Relaxed structures from a DFT study of Re on Au's site in Au (Fm-3m)

They can include metastable forms and reference structures, such as a clean host or a free molecule. Learned potentials proposed many of the starting structures, and made any amorphous part.

A periodic cell (Au215Re, net moment 2.8 μB), relaxed in r2SCAN:
216
Lattice="0 12.3734 12.3734 12.3734 0 12.3734 12.3734 12.3734 0" pbc="T T T"
Re 0 0 0
Au 2.033 2.033 0
Au 4.111 4.111 0
Au 6.187 6.187 0
Au 8.262 8.262 0
Au 10.34 10.34 0
Au 2.033 0 2.033
Au 0 2.033 2.033
Au 12.373 10.34 2.033
Au 10.34 12.373 2.033
Au 4.121 2.059 2.059
Au 2.059 4.121 2.059
Au 6.184 4.125 2.062
Au 4.125 6.184 2.062
Au 8.248 6.189 2.062
Au 6.189 8.248 2.062
Au 10.314 8.253 2.059
Au 8.253 10.314 2.059
Au 4.111 0 4.111
Au 2.059 2.059 4.121
Au 6.184 2.062 4.125
Au 0 4.111 4.111
Au 4.123 4.123 4.123
Au 8.249 4.125 4.125
Au 2.062 6.184 4.125
Au 6.187 6.187 4.124
Au 10.312 6.189 4.125
Au 4.125 8.249 4.125
Au 8.25 8.25 4.123
Au 12.373 8.262 4.111
Au 6.189 10.312 4.125
Au 10.314 10.314 4.121
Au 14.433 10.314 4.121
Au 8.262 12.373 4.111
Au 10.314 14.433 4.121
Au 12.373 12.373 4.161
Au 6.187 0 6.187
Au 4.125 2.062 6.184
Au 8.248 2.062 6.189
Au 2.062 4.125 6.184
Au 6.187 4.124 6.187
Au 10.312 4.125 6.189
Au 0 6.187 6.187
Au 4.124 6.187 6.187
Au 8.249 6.187 6.187
Au 12.373 6.187 6.187
Au 2.062 8.248 6.189
Au 6.187 8.249 6.187
Au 10.312 8.248 6.184
Au 4.125 10.312 6.189
Au 8.248 10.312 6.184
Au 12.373 10.305 6.192
Au 6.187 12.373 6.187
Au 10.305 12.373 6.192
Au 14.442 12.373 6.192
Au 12.373 14.442 6.192
Au 6.189 2.062 8.248
Au 4.125 4.125 8.249
Au 2.062 6.189 8.248
Au 6.187 6.187 8.249
Au 10.312 6.184 8.248
Au 8.249 8.249 8.249
Au 12.373 8.248 8.248
Au 16.498 8.249 8.249
Au 6.184 10.312 8.248
Au 10.31 10.31 8.25
Au 14.436 10.31 8.25
Au 8.248 12.373 8.248
Au 12.373 12.373 8.249
Au 16.499 12.373 8.248
Au 10.31 14.436 8.25
Au 14.436 14.436 8.25
Au 8.249 16.498 8.249
Au 12.373 16.499 8.248
Au 8.262 0 8.262
Au 10.314 2.059 8.253
Au 8.25 4.123 8.25
Au 12.373 4.111 8.262
Au 0 8.262 8.262
Au 4.123 8.25 8.25
Au 2.059 10.314 8.253
Au 4.111 12.373 8.262
Au 10.34 0 10.34
Au 12.373 2.033 10.34
Au 8.253 2.059 10.314
Au 6.189 4.125 10.312
Au 10.314 4.121 10.314
Au 14.433 4.121 10.314
Au 4.125 6.189 10.312
Au 8.248 6.184 10.312
Au 12.373 6.192 10.305
Au 6.184 8.248 10.312
Au 10.31 8.25 10.31
Au 14.436 8.25 10.31
Au 2.059 8.253 10.314
Au 0 10.34 10.34
Au 4.121 10.314 10.314
Au 8.25 10.31 10.31
Au 12.373 10.311 10.311
Au 16.497 10.31 10.31
Au 20.626 10.314 10.314
Au 2.033 12.373 10.34
Au 6.192 12.373 10.305
Au 10.311 12.373 10.311
Au 14.436 12.373 10.311
Au 18.555 12.373 10.305
Au 4.121 14.433 10.314
Au 8.25 14.436 10.31
Au 12.373 14.436 10.311
Au 16.497 14.436 10.31
Au 10.31 16.497 10.31
Au 14.436 16.497 10.31
Au 12.373 18.555 10.305
Au 10.314 20.626 10.314
Au 10.34 2.033 12.373
Au 8.262 4.111 12.373
Au 12.373 4.161 12.373
Au 6.187 6.187 12.373
Au 10.305 6.192 12.373
Au 14.442 6.192 12.373
Au 8.248 8.248 12.373
Au 12.373 8.249 12.373
Au 16.499 8.248 12.373
Au 4.111 8.262 12.373
Au 2.033 10.34 12.373
Au 6.192 10.305 12.373
Au 10.311 10.311 12.373
Au 14.436 10.311 12.373
Au 18.555 10.305 12.373
Au 4.161 12.373 12.373
Au 8.249 12.373 12.373
Au 12.373 12.373 12.373
Au 16.498 12.373 12.373
Au 20.586 12.373 12.373
Au 6.192 14.442 12.373
Au 10.311 14.436 12.373
Au 14.436 14.436 12.373
Au 18.555 14.442 12.373
Au 8.248 16.499 12.373
Au 12.373 16.498 12.373
Au 16.499 16.499 12.373
Au 10.305 18.555 12.373
Au 14.442 18.555 12.373
Au 12.373 20.586 12.373
Au 10.314 4.121 14.433
Au 12.373 6.192 14.442
Au 10.31 8.25 14.436
Au 14.436 8.25 14.436
Au 4.121 10.314 14.433
Au 8.25 10.31 14.436
Au 12.373 10.311 14.436
Au 16.497 10.31 14.436
Au 6.192 12.373 14.442
Au 10.311 12.373 14.436
Au 14.436 12.373 14.436
Au 18.555 12.373 14.442
Au 8.25 14.436 14.436
Au 12.373 14.436 14.436
Au 16.497 14.436 14.436
Au 20.626 14.433 14.433
Au 10.31 16.497 14.436
Au 14.436 16.497 14.436
Au 18.562 16.499 14.435
Au 12.373 18.555 14.442
Au 16.499 18.562 14.435
Au 20.622 18.558 14.435
Au 14.433 20.626 14.433
Au 18.558 20.622 14.435
Au 8.249 8.249 16.498
Au 12.373 8.248 16.499
Au 10.31 10.31 16.497
Au 14.436 10.31 16.497
Au 8.248 12.373 16.499
Au 12.373 12.373 16.498
Au 16.499 12.373 16.499
Au 10.31 14.436 16.497
Au 14.436 14.436 16.497
Au 18.562 14.435 16.499
Au 12.373 16.499 16.499
Au 16.498 16.498 16.498
Au 20.623 16.497 16.497
Au 14.435 18.562 16.499
Au 18.56 18.56 16.498
Au 22.685 18.558 16.499
Au 16.497 20.623 16.497
Au 18.558 22.685 16.499
Au 12.373 10.305 18.555
Au 10.305 12.373 18.555
Au 14.442 12.373 18.555
Au 12.373 14.442 18.555
Au 16.499 14.435 18.562
Au 20.622 14.435 18.558
Au 14.435 16.499 18.562
Au 18.56 16.498 18.56
Au 22.685 16.499 18.558
Au 16.498 18.56 18.56
Au 20.622 18.56 18.56
Au 14.435 20.622 18.558
Au 18.56 20.622 18.56
Au 22.685 20.622 18.562
Au 16.499 22.685 18.558
Au 20.622 22.685 18.562
Au 10.314 10.314 20.626
Au 12.373 12.373 20.586
Au 14.433 14.433 20.626
Au 18.558 14.435 20.622
Au 16.497 16.497 20.623
Au 14.435 18.558 20.622
Au 18.56 18.56 20.622
Au 22.685 18.562 20.622
Au 20.623 20.623 20.623
Au 18.562 22.685 20.622
Au 18.558 16.499 22.685
Au 16.499 18.558 22.685
Au 20.622 18.562 22.685
Au 18.562 20.622 22.685
